Relaxed point defects in Er2CdS4 (Fd-3m)

Each is one defect in a periodic cell, named by the atoms that it adds and removes. Nearby atoms may have rearranged, and its site needn't be the most stable one. Unless it was free, the lattice is the bulk crystal's, which may come from another functional.

One interstitial H atom (Cd8Er16HS32, charge +1), relaxed in r2SCAN:
57
Lattice="0 11.1482 0 -11.1482 0 0 0 0 11.1482" pbc="T T T"
Er -5.6 5.57 0.019
Er -0.014 11.108 0.002
S -8.459 0.103 0.094
S -11.106 2.681 0.069
S -2.899 5.642 0.104
S -5.506 8.263 0.108
Cd -4.183 1.35 1.38
Cd -9.773 6.956 1.388
H -7.182 2.713 1.953
S -11.042 0.105 2.708
Er -0.147 2.776 2.733
S -5.473 5.664 2.716
S -2.853 8.286 2.707
S -8.277 2.728 2.786
Er -2.778 5.602 2.803
Er -5.547 8.365 2.81
Er -8.365 11.03 2.778
S -2.749 2.875 2.88
S -0.074 5.452 2.86
S -8.262 8.394 2.885
S -5.673 11.064 2.881
Cd -1.38 9.764 4.195
Cd -6.816 4.329 4.375
S -0.04 2.861 5.419
S -2.694 5.479 5.502
S -5.656 8.441 5.508
S -8.272 11.072 5.468
Er -2.757 2.78 5.61
Er 0.001 5.571 5.566
Er -8.358 8.38 5.602
Er -5.567 11.136 5.59
S -2.867 0.085 5.665
S -5.452 2.689 5.702
S -8.456 5.686 5.683
S -11.057 8.269 5.654
Cd -9.79 1.354 6.947
Cd -4.179 6.956 6.985
S -5.491 0.086 8.291
S -2.861 2.689 8.303
S -11.051 5.649 8.266
S -8.453 8.296 8.297
Er -5.552 2.777 8.392
S -8.274 2.887 8.363
Er -8.349 5.615 8.37
Er -0.013 8.349 8.355
Er -2.789 11.129 8.365
S -5.653 5.475 8.47
S -2.705 8.436 8.451
S -0.089 11.052 8.453
Cd -1.411 4.228 9.74
Cd -6.957 9.76 9.77
Er -8.467 2.777 10.96
S -5.747 2.845 11.123
S -8.304 5.454 11.069
Er -2.804 8.342 11.145
S -0.096 8.427 11.062
S -2.706 11.046 11.068

One interstitial H atom (Cd8Er16HS32, charge -1), loosely relaxed in r2SCAN:
57
Lattice="0 11.1482 0 -11.1482 0 0 0 0 11.1482" pbc="T T T"
Er -0.022 0.024 0.026
Er -8.391 2.799 0.027
Er -5.551 5.552 0.026
Er -2.776 8.332 0.027
S -8.458 0.086 0.091
S -11.086 2.719 0.128
S -2.856 5.637 0.13
S -5.488 8.265 0.092
Cd -4.259 1.316 1.314
Cd -9.683 7.039 1.318
S -11.085 0.131 2.722
S -8.495 2.719 2.723
S -2.815 2.76 2.744
S -5.443 5.638 2.721
S -2.856 8.227 2.722
Er -8.39 0.023 2.804
S -11.122 5.6 2.758
Er -5.551 8.332 2.806
Er -0.108 2.889 2.89
Er -2.686 5.466 2.891
S -8.254 8.468 2.868
S -5.688 11.033 2.864
Cd -6.968 4.183 4.175
H -1.405 4.171 4.187
Cd -1.392 9.754 4.175
Er -2.679 2.896 5.461
Er -0.108 5.468 5.47
S -5.69 8.475 5.494
S -8.247 11.032 5.493
Er -5.545 0.029 5.552
S -2.849 0.134 5.634
S -5.441 2.725 5.634
S -11.109 2.76 5.599
S -8.495 5.636 5.638
S -2.815 5.614 5.599
S -11.086 8.229 5.638
Er -8.391 8.33 5.56
Cd -9.679 1.315 7.042
Cd -4.259 7.044 7.043
S -2.85 2.724 8.224
S -11.086 5.636 8.229
Er -2.769 0.029 8.329
S -5.481 0.094 8.266
Er -5.545 2.806 8.329
Er -8.391 5.554 8.334
S -8.457 8.267 8.274
Er -0.022 8.332 8.334
S -8.247 2.865 8.473
S -5.689 5.494 8.471
S -2.71 8.476 8.473
S -0.081 11.033 8.472
Cd -6.964 9.758 9.749
Cd -1.393 4.182 9.753
S -5.691 2.864 11.031
S -8.254 5.489 11.038
S -0.085 8.47 11.037
S -2.71 11.033 11.031
